Relaxed structures from a DFT study of the reaction Cl* + H* → HCl(g) (recombinative desorption) at neighbouring atoms of two dimers in one row (Si-Cl and Si-H) on otherwise clean Si(001)-2×1, with one P atom in the nearest like top site that isn't bonded to the site

They can include metastable forms and reference structures, such as a clean host or a free molecule. Learned potentials proposed many of the starting structures, and made any amorphous part.

A slab (ClH33PSi111, net moment 1 μB), relaxed in r2SCAN+rVV10 with the first 64 atoms held:
146
Lattice="15.3748 0 0 0 15.3748 0 0 0 22.5" pbc="T T F"
H 1.922 0.789 6
H 5.766 0.789 6
H 9.609 0.789 6
H 13.453 0.789 6
H 1.922 3.055 6
H 5.766 3.055 6
H 9.609 3.055 6
H 13.453 3.055 6
H 1.922 4.633 6
H 5.766 4.633 6
H 9.609 4.633 6
H 13.453 4.633 6
H 1.922 6.899 6
H 5.766 6.899 6
H 9.609 6.899 6
H 13.453 6.899 6
H 1.922 8.476 6
H 5.766 8.476 6
H 9.609 8.476 6
H 13.453 8.476 6
H 1.922 10.742 6
H 5.766 10.742 6
H 9.609 10.742 6
H 13.453 10.742 6
H 1.922 12.32 6
H 5.766 12.32 6
H 9.609 12.32 6
H 13.453 12.32 6
H 1.922 14.586 6
H 5.766 14.586 6
H 9.609 14.586 6
H 13.453 14.586 6
Si 1.922 1.922 6.968
Si 5.766 1.922 6.968
Si 9.609 1.922 6.968
Si 13.453 1.922 6.968
Si 1.922 5.766 6.968
Si 5.766 5.766 6.968
Si 9.609 5.766 6.968
Si 13.453 5.766 6.968
Si 1.922 9.609 6.968
Si 5.766 9.609 6.968
Si 9.609 9.609 6.968
Si 13.453 9.609 6.968
Si 1.922 13.453 6.968
Si 5.766 13.453 6.968
Si 9.609 13.453 6.968
Si 13.453 13.453 6.968
Si 0 1.922 8.327
Si 3.844 1.922 8.327
Si 7.687 1.922 8.327
Si 11.531 1.922 8.327
Si 0 5.766 8.327
Si 3.844 5.766 8.327
Si 7.687 5.766 8.327
Si 11.531 5.766 8.327
Si 0 9.609 8.327
Si 3.844 9.609 8.327
Si 7.687 9.609 8.327
Si 11.531 9.609 8.327
Si 0 13.453 8.327
Si 3.844 13.453 8.327
Si 7.687 13.453 8.327
Si 11.531 13.453 8.327
Si 3.901 0.004 9.68
Si 7.661 -0.001 9.68
Si 15.352 0.001 9.685
Si 3.856 3.844 9.682
Si 7.622 3.847 9.675
Si 11.558 3.845 9.675
Si 15.313 3.846 9.681
Si 3.909 7.684 9.682
Si 7.674 7.682 9.69
Si 11.592 7.688 9.688
Si 15.359 7.687 9.688
Si 3.866 11.531 9.688
Si 7.64 11.53 9.689
Si 11.553 11.531 9.686
Si 15.312 11.532 9.683
Si 11.584 15.372 9.687
Si 1.947 0.001 10.939
Si 1.891 3.847 10.943
Si 9.586 3.857 10.915
Si 1.956 7.689 10.942
Si 1.893 11.53 10.941
Si 9.62 15.339 10.944
Si 9.64 7.694 10.957
Si 9.596 11.508 10.956
Si 5.788 0.009 11.137
Si 13.475 -0.001 11.145
Si 5.734 3.854 11.132
Si 13.427 3.854 11.139
Si 5.793 7.682 11.142
Si 13.481 7.695 11.145
Si 5.748 11.524 11.143
Si 13.429 11.53 11.144
Si 9.616 1.918 12.202
Si 1.918 1.923 12.266
Si 1.927 5.768 12.271
Si 9.625 5.755 12.259
Si 1.926 9.61 12.273
Si 9.63 9.603 12.292
Si 9.633 13.426 12.282
Si 1.92 13.454 12.264
Si 5.747 1.942 12.542
Si 13.46 1.933 12.539
Si 5.75 13.462 12.535
Si 5.768 5.756 12.562
Si 13.454 5.77 12.554
Si 5.774 9.598 12.552
Si 13.44 9.612 12.557
Si 13.45 13.455 12.555
Si 11.404 1.836 13.75
Si 7.816 2.045 13.73
Si 3.727 1.82 13.809
Si 0.106 2.032 13.807
Si 0.109 5.665 13.804
Si 7.838 5.74 13.756
Si 3.739 5.879 13.815
Si 11.436 5.96 13.831
Si 3.746 9.498 13.805
Si 11.417 9.53 13.808
Si 7.813 9.569 13.775
Si 0.102 9.719 13.798
Si 0.106 13.346 13.801
Si 7.781 13.415 13.77
Si 11.421 13.509 13.806
Si 3.731 13.565 13.799
Si 10.586 3.907 14.438
Si 0.988 0 14.538
Si 8.713 0.04 14.548
Si 2.846 3.853 14.542
Si 0.992 7.696 14.538
Si 2.86 11.528 14.534
Si 10.827 11.521 14.894
P 8.386 3.87 15.015
Si 8.503 7.654 14.997
Si 8.443 11.499 14.996
Si 10.923 0.017 15.194
Si 3.214 0.001 15.266
Si 0.623 3.849 15.265
Si 3.215 7.693 15.271
Si 10.917 7.733 15.298
Si 0.636 11.531 15.256
H 7.9 11.531 16.383
Cl 7.536 7.637 16.848

A slab (ClH33PSi111, net moment 1 μB), relaxed in r2SCAN+rVV10 with the first 64 atoms held:
146
Lattice="15.3748 0 0 0 15.3748 0 0 0 22.5" pbc="T T F"
H 1.922 0.789 6
H 5.766 0.789 6
H 9.609 0.789 6
H 13.453 0.789 6
H 1.922 3.055 6
H 5.766 3.055 6
H 9.609 3.055 6
H 13.453 3.055 6
H 1.922 4.633 6
H 5.766 4.633 6
H 9.609 4.633 6
H 13.453 4.633 6
H 1.922 6.899 6
H 5.766 6.899 6
H 9.609 6.899 6
H 13.453 6.899 6
H 1.922 8.476 6
H 5.766 8.476 6
H 9.609 8.476 6
H 13.453 8.476 6
H 1.922 10.742 6
H 5.766 10.742 6
H 9.609 10.742 6
H 13.453 10.742 6
H 1.922 12.32 6
H 5.766 12.32 6
H 9.609 12.32 6
H 13.453 12.32 6
H 1.922 14.586 6
H 5.766 14.586 6
H 9.609 14.586 6
H 13.453 14.586 6
Si 1.922 1.922 6.968
Si 5.766 1.922 6.968
Si 9.609 1.922 6.968
Si 13.453 1.922 6.968
Si 1.922 5.766 6.968
Si 5.766 5.766 6.968
Si 9.609 5.766 6.968
Si 13.453 5.766 6.968
Si 1.922 9.609 6.968
Si 5.766 9.609 6.968
Si 9.609 9.609 6.968
Si 13.453 9.609 6.968
Si 1.922 13.453 6.968
Si 5.766 13.453 6.968
Si 9.609 13.453 6.968
Si 13.453 13.453 6.968
Si 0 1.922 8.327
Si 3.844 1.922 8.327
Si 7.687 1.922 8.327
Si 11.531 1.922 8.327
Si 0 5.766 8.327
Si 3.844 5.766 8.327
Si 7.687 5.766 8.327
Si 11.531 5.766 8.327
Si 0 9.609 8.327
Si 3.844 9.609 8.327
Si 7.687 9.609 8.327
Si 11.531 9.609 8.327
Si 0 13.453 8.327
Si 3.844 13.453 8.327
Si 7.687 13.453 8.327
Si 11.531 13.453 8.327
Si 3.872 0.003 9.691
Si 7.632 -0.001 9.689
Si 15.319 0.001 9.678
Si 3.897 3.842 9.672
Si 7.661 3.845 9.677
Si 11.587 3.846 9.678
Si 15.355 3.844 9.687
Si 3.872 7.684 9.689
Si 7.643 7.688 9.692
Si 11.557 7.689 9.683
Si 15.321 7.686 9.679
Si 3.9 11.533 9.676
Si 7.665 11.53 9.684
Si 11.577 11.529 9.689
Si 15.353 11.532 9.687
Si 11.546 15.373 9.686
Si 1.897 0.003 10.94
Si 1.951 3.845 10.942
Si 9.629 3.856 10.927
Si 1.9 7.686 10.939
Si 1.949 11.533 10.94
Si 9.605 7.703 10.958
Si 9.621 11.523 10.958
Si 9.587 15.364 10.958
Si 13.431 0.004 11.128
Si 5.775 3.835 11.122
Si 13.471 3.846 11.139
Si 5.754 7.677 11.149
Si 13.436 7.684 11.134
Si 5.781 11.538 11.132
Si 13.47 11.53 11.14
Si 5.751 0.007 11.157
Si 9.582 1.936 12.235
Si 9.61 5.774 12.25
Si 1.922 1.923 12.27
Si 1.924 5.767 12.269
Si 1.923 9.609 12.264
Si 9.603 9.61 12.296
Si 9.569 13.44 12.282
Si 1.92 13.456 12.266
Si 13.461 1.923 12.54
Si 5.762 5.735 12.544
Si 13.459 5.762 12.548
Si 5.751 9.613 12.532
Si 13.467 9.604 12.543
Si 13.465 13.461 12.536
Si 5.778 1.941 12.562
Si 5.768 13.453 12.554
Si 7.819 5.666 13.744
Si 0.106 1.811 13.807
Si 3.741 2.033 13.805
Si 7.839 1.95 13.778
Si 11.406 1.956 13.752
Si 3.739 5.648 13.807
Si 11.412 5.774 13.772
Si 0.11 5.873 13.804
Si 0.113 9.495 13.801
Si 7.771 9.603 13.771
Si 11.441 9.61 13.788
Si 3.736 9.716 13.798
Si 3.737 13.346 13.797
Si 11.432 13.413 13.771
Si 7.79 13.514 13.813
Si 0.109 13.562 13.804
Si 2.857 0.001 14.533
Si 10.449 -0.002 14.544
Si 0.987 3.841 14.541
Si 2.862 7.683 14.536
Si 0.989 11.529 14.532
Si 10.607 3.856 14.874
Si 8.372 7.637 14.943
Si 10.772 7.688 14.936
P 8.301 3.834 15.049
Si 8.355 11.54 14.997
Si 10.755 11.519 14.952
Si 8.241 0.052 15.176
Si 0.631 -0.001 15.266
Si 3.208 3.84 15.268
Si 0.636 7.684 15.265
Si 3.211 11.532 15.254
H 7.855 11.514 16.401
Cl 7.593 7.639 16.87

A slab (H32PSi111, net moment 1 μB), relaxed in r2SCAN+rVV10 with the first 64 atoms held:
144
Lattice="15.3748 0 0 0 15.3748 0 0 0 22.5" pbc="T T F"
H 1.922 0.789 6
H 5.766 0.789 6
H 9.609 0.789 6
H 13.453 0.789 6
H 1.922 3.055 6
H 5.766 3.055 6
H 9.609 3.055 6
H 13.453 3.055 6
H 1.922 4.633 6
H 5.766 4.633 6
H 9.609 4.633 6
H 13.453 4.633 6
H 1.922 6.899 6
H 5.766 6.899 6
H 9.609 6.899 6
H 13.453 6.899 6
H 1.922 8.476 6
H 5.766 8.476 6
H 9.609 8.476 6
H 13.453 8.476 6
H 1.922 10.742 6
H 5.766 10.742 6
H 9.609 10.742 6
H 13.453 10.742 6
H 1.922 12.32 6
H 5.766 12.32 6
H 9.609 12.32 6
H 13.453 12.32 6
H 1.922 14.586 6
H 5.766 14.586 6
H 9.609 14.586 6
H 13.453 14.586 6
Si 1.922 1.922 6.968
Si 5.766 1.922 6.968
Si 9.609 1.922 6.968
Si 13.453 1.922 6.968
Si 1.922 5.766 6.968
Si 5.766 5.766 6.968
Si 9.609 5.766 6.968
Si 13.453 5.766 6.968
Si 1.922 9.609 6.968
Si 5.766 9.609 6.968
Si 9.609 9.609 6.968
Si 13.453 9.609 6.968
Si 1.922 13.453 6.968
Si 5.766 13.453 6.968
Si 9.609 13.453 6.968
Si 13.453 13.453 6.968
Si 0 1.922 8.327
Si 3.844 1.922 8.327
Si 7.687 1.922 8.327
Si 11.531 1.922 8.327
Si 0 5.766 8.327
Si 3.844 5.766 8.327
Si 7.687 5.766 8.327
Si 11.531 5.766 8.327
Si 0 9.609 8.327
Si 3.844 9.609 8.327
Si 7.687 9.609 8.327
Si 11.531 9.609 8.327
Si 0 13.453 8.327
Si 3.844 13.453 8.327
Si 7.687 13.453 8.327
Si 11.531 13.453 8.327
Si 3.868 0.002 9.691
Si 7.627 0 9.684
Si 15.315 -0.001 9.681
Si 3.899 3.842 9.675
Si 7.662 3.843 9.675
Si 11.592 3.845 9.674
Si 15.358 3.844 9.686
Si 3.871 7.685 9.692
Si 7.641 7.686 9.69
Si 11.553 7.688 9.686
Si 15.313 7.687 9.684
Si 3.902 11.533 9.679
Si 7.668 11.534 9.682
Si 11.586 11.531 9.686
Si 15.352 11.532 9.687
Si 11.547 15.372 9.684
Si 1.894 0 10.94
Si 1.952 3.843 10.942
Si 9.632 3.848 10.918
Si 1.896 7.687 10.941
Si 1.949 11.532 10.939
Si 9.628 11.533 10.947
Si 9.582 15.367 10.945
Si 9.596 7.69 10.958
Si 5.78 3.836 11.126
Si 13.475 3.845 11.136
Si 13.427 7.69 11.147
Si 5.788 11.54 11.133
Si 13.474 11.531 11.147
Si 13.427 15.37 11.136
Si 5.749 0.01 11.156
Si 5.756 7.677 11.153
Si 9.583 1.93 12.227
Si 1.925 1.921 12.27
Si 1.925 5.765 12.269
Si 9.617 5.756 12.252
Si 1.919 9.61 12.266
Si 9.634 9.615 12.273
Si 1.92 13.453 12.267
Si 9.603 13.45 12.282
Si 13.465 1.922 12.536
Si 13.46 5.758 12.55
Si 5.748 9.618 12.536
Si 5.781 1.941 12.567
Si 5.766 5.737 12.554
Si 13.445 9.613 12.563
Si 5.764 13.455 12.554
Si 13.448 13.456 12.556
Si 11.41 1.942 13.74
Si 0.108 1.811 13.806
Si 7.847 1.941 13.775
Si 3.742 2.033 13.807
Si 7.829 5.649 13.754
Si 3.738 5.65 13.808
Si 11.415 5.747 13.777
Si 0.11 5.873 13.804
Si 0.105 9.502 13.802
Si 7.778 9.581 13.769
Si 3.731 9.722 13.803
Si 11.411 9.709 13.809
Si 3.734 13.347 13.803
Si 11.421 13.344 13.818
Si 0.105 13.56 13.804
Si 7.783 13.589 13.822
Si 2.854 0.004 14.537
Si 0.987 3.842 14.54
Si 2.859 7.686 14.535
Si 0.989 11.531 14.539
Si 10.486 15.346 14.537
Si 8.712 11.578 14.562
Si 10.768 7.71 14.842
Si 10.613 3.831 14.887
Si 8.465 7.628 14.873
P 8.304 3.815 15.053
Si 8.274 0.079 15.219
Si 3.208 3.841 15.268
Si 0.635 7.689 15.26
Si 3.213 11.535 15.265
Si 10.929 11.53 15.263
Si 0.63 15.372 15.266

A slab (H32PSi111, net moment 1 μB), relaxed in r2SCAN+rVV10 with the first 64 atoms held:
144
Lattice="15.3748 0 0 0 15.3748 0 0 0 22.5" pbc="T T F"
H 1.922 0.789 6
H 5.766 0.789 6
H 9.609 0.789 6
H 13.453 0.789 6
H 1.922 3.055 6
H 5.766 3.055 6
H 9.609 3.055 6
H 13.453 3.055 6
H 1.922 4.633 6
H 5.766 4.633 6
H 9.609 4.633 6
H 13.453 4.633 6
H 1.922 6.899 6
H 5.766 6.899 6
H 9.609 6.899 6
H 13.453 6.899 6
H 1.922 8.476 6
H 5.766 8.476 6
H 9.609 8.476 6
H 13.453 8.476 6
H 1.922 10.742 6
H 5.766 10.742 6
H 9.609 10.742 6
H 13.453 10.742 6
H 1.922 12.32 6
H 5.766 12.32 6
H 9.609 12.32 6
H 13.453 12.32 6
H 1.922 14.586 6
H 5.766 14.586 6
H 9.609 14.586 6
H 13.453 14.586 6
Si 1.922 1.922 6.968
Si 5.766 1.922 6.968
Si 9.609 1.922 6.968
Si 13.453 1.922 6.968
Si 1.922 5.766 6.968
Si 5.766 5.766 6.968
Si 9.609 5.766 6.968
Si 13.453 5.766 6.968
Si 1.922 9.609 6.968
Si 5.766 9.609 6.968
Si 9.609 9.609 6.968
Si 13.453 9.609 6.968
Si 1.922 13.453 6.968
Si 5.766 13.453 6.968
Si 9.609 13.453 6.968
Si 13.453 13.453 6.968
Si 0 1.922 8.327
Si 3.844 1.922 8.327
Si 7.687 1.922 8.327
Si 11.531 1.922 8.327
Si 0 5.766 8.327
Si 3.844 5.766 8.327
Si 7.687 5.766 8.327
Si 11.531 5.766 8.327
Si 0 9.609 8.327
Si 3.844 9.609 8.327
Si 7.687 9.609 8.327
Si 11.531 9.609 8.327
Si 0 13.453 8.327
Si 3.844 13.453 8.327
Si 7.687 13.453 8.327
Si 11.531 13.453 8.327
Si 3.908 0.001 9.684
Si 7.668 -0.001 9.683
Si 11.59 -0.001 9.686
Si 15.355 0.001 9.688
Si 3.858 3.844 9.682
Si 7.63 3.844 9.679
Si 11.562 3.844 9.673
Si 15.313 3.844 9.682
Si 3.908 7.686 9.684
Si 7.668 7.688 9.684
Si 11.59 7.688 9.686
Si 15.355 7.687 9.688
Si 3.862 11.531 9.687
Si 7.624 11.531 9.683
Si 11.544 11.531 9.685
Si 15.311 11.531 9.681
Si 1.952 0 10.941
Si 1.892 3.844 10.942
Si 9.597 3.843 10.92
Si 1.952 7.687 10.941
Si 9.631 7.702 10.944
Si 1.89 11.531 10.941
Si 9.576 11.531 10.944
Si 9.631 15.36 10.944
Si 5.797 0.002 11.146
Si 13.476 0.001 11.149
Si 5.738 3.843 11.131
Si 13.428 3.843 11.141
Si 5.797 7.685 11.146
Si 13.476 7.686 11.148
Si 5.739 11.53 11.146
Si 13.424 11.531 11.138
Si 9.644 1.922 12.231
Si 9.644 5.765 12.231
Si 1.924 1.922 12.27
Si 1.924 5.766 12.269
Si 1.921 9.609 12.268
Si 9.601 9.616 12.276
Si 9.601 13.446 12.275
Si 1.922 13.453 12.268
Si 5.763 1.934 12.55
Si 13.448 1.928 12.556
Si 5.763 5.753 12.551
Si 13.449 5.759 12.556
Si 5.767 9.606 12.556
Si 13.453 9.614 12.55
Si 13.453 13.448 12.551
Si 5.767 13.456 12.556
Si 7.836 2.029 13.735
Si 7.836 5.657 13.734
Si 3.737 1.816 13.811
Si 11.402 1.837 13.785
Si 0.105 2.031 13.803
Si 0.106 5.654 13.803
Si 11.403 5.85 13.784
Si 3.736 5.873 13.811
Si 3.736 9.5 13.804
Si 11.423 9.52 13.8
Si 0.106 9.718 13.804
Si 7.792 9.706 13.814
Si 0.107 13.342 13.804
Si 7.793 13.355 13.813
Si 11.422 13.545 13.8
Si 3.736 13.563 13.803
Si 0.984 -0.001 14.537
Si 8.702 0.007 14.55
Si 2.848 3.844 14.542
Si 0.982 7.686 14.537
Si 8.702 7.68 14.548
Si 2.86 11.531 14.539
Si 10.519 11.532 14.54
Si 10.683 3.844 14.749
P 8.393 3.843 15.049
Si 10.917 0.004 15.22
Si 10.917 7.684 15.217
Si 3.208 -0.001 15.265
Si 0.625 3.842 15.266
Si 3.205 7.69 15.265
Si 0.637 11.53 15.263
Si 8.299 11.531 15.271

A slab (H32PSi111, net moment 1 μB), relaxed in r2SCAN+rVV10 with the first 64 atoms held:
144
Lattice="15.3748 0 0 0 15.3748 0 0 0 22.5" pbc="T T F"
H 1.922 0.789 6
H 5.766 0.789 6
H 9.609 0.789 6
H 13.453 0.789 6
H 1.922 3.055 6
H 5.766 3.055 6
H 9.609 3.055 6
H 13.453 3.055 6
H 1.922 4.633 6
H 5.766 4.633 6
H 9.609 4.633 6
H 13.453 4.633 6
H 1.922 6.899 6
H 5.766 6.899 6
H 9.609 6.899 6
H 13.453 6.899 6
H 1.922 8.476 6
H 5.766 8.476 6
H 9.609 8.476 6
H 13.453 8.476 6
H 1.922 10.742 6
H 5.766 10.742 6
H 9.609 10.742 6
H 13.453 10.742 6
H 1.922 12.32 6
H 5.766 12.32 6
H 9.609 12.32 6
H 13.453 12.32 6
H 1.922 14.586 6
H 5.766 14.586 6
H 9.609 14.586 6
H 13.453 14.586 6
Si 1.922 1.922 6.968
Si 5.766 1.922 6.968
Si 9.609 1.922 6.968
Si 13.453 1.922 6.968
Si 1.922 5.766 6.968
Si 5.766 5.766 6.968
Si 9.609 5.766 6.968
Si 13.453 5.766 6.968
Si 1.922 9.609 6.968
Si 5.766 9.609 6.968
Si 9.609 9.609 6.968
Si 13.453 9.609 6.968
Si 1.922 13.453 6.968
Si 5.766 13.453 6.968
Si 9.609 13.453 6.968
Si 13.453 13.453 6.968
Si 0 1.922 8.327
Si 3.844 1.922 8.327
Si 7.687 1.922 8.327
Si 11.531 1.922 8.327
Si 0 5.766 8.327
Si 3.844 5.766 8.327
Si 7.687 5.766 8.327
Si 11.531 5.766 8.327
Si 0 9.609 8.327
Si 3.844 9.609 8.327
Si 7.687 9.609 8.327
Si 11.531 9.609 8.327
Si 0 13.453 8.327
Si 3.844 13.453 8.327
Si 7.687 13.453 8.327
Si 11.531 13.453 8.327
Si 3.868 0.002 9.69
Si 7.628 0 9.685
Si 15.313 -0.001 9.682
Si 3.904 3.844 9.677
Si 7.663 3.844 9.677
Si 11.596 3.844 9.672
Si 15.361 3.844 9.686
Si 3.868 7.685 9.69
Si 7.628 7.687 9.685
Si 11.547 7.69 9.684
Si 15.313 7.688 9.682
Si 3.907 11.531 9.682
Si 7.671 11.531 9.685
Si 11.591 11.531 9.685
Si 15.355 11.531 9.688
Si 11.547 15.372 9.685
Si 1.894 0 10.94
Si 1.954 3.844 10.943
Si 9.639 3.844 10.914
Si 1.894 7.687 10.939
Si 9.583 7.695 10.947
Si 1.952 11.531 10.94
Si 9.636 11.531 10.946
Si 9.583 15.367 10.947
Si 5.784 3.844 11.134
Si 13.477 3.844 11.134
Si 13.424 7.693 11.14
Si 5.793 11.531 11.142
Si 13.475 11.531 11.147
Si 13.424 15.37 11.14
Si 5.747 0.01 11.154
Si 5.747 7.678 11.154
Si 9.584 1.931 12.233
Si 9.584 5.757 12.233
Si 1.924 1.921 12.269
Si 1.924 5.767 12.27
Si 1.919 9.609 12.266
Si 9.603 9.614 12.279
Si 9.603 13.448 12.28
Si 1.919 13.454 12.267
Si 13.463 1.925 12.54
Si 13.462 5.763 12.539
Si 5.779 1.941 12.564
Si 5.779 5.747 12.563
Si 5.763 9.609 12.551
Si 13.445 9.609 12.56
Si 5.763 13.454 12.551
Si 13.445 13.453 12.56
Si 0.108 1.811 13.805
Si 7.841 1.947 13.775
Si 11.408 1.947 13.751
Si 3.741 2.033 13.806
Si 3.742 5.655 13.806
Si 7.841 5.74 13.775
Si 11.408 5.741 13.752
Si 0.108 5.875 13.805
Si 0.105 9.501 13.804
Si 7.783 9.491 13.811
Si 3.734 9.716 13.802
Si 11.415 9.728 13.819
Si 3.734 13.347 13.802
Si 11.416 13.334 13.82
Si 0.104 13.56 13.805
Si 7.783 13.57 13.812
Si 2.855 0.004 14.538
Si 0.987 3.843 14.538
Si 2.855 7.685 14.538
Si 10.487 7.721 14.541
Si 0.99 11.531 14.537
Si 10.488 15.342 14.541
Si 8.665 11.531 14.56
Si 10.572 3.844 14.87
P 8.279 3.843 15.029
Si 8.276 0.07 15.203
Si 8.275 7.617 15.205
Si 3.207 3.844 15.263
Si 0.629 7.688 15.265
Si 3.213 11.532 15.261
Si 10.891 11.531 15.277
Si 0.629 15.373 15.266
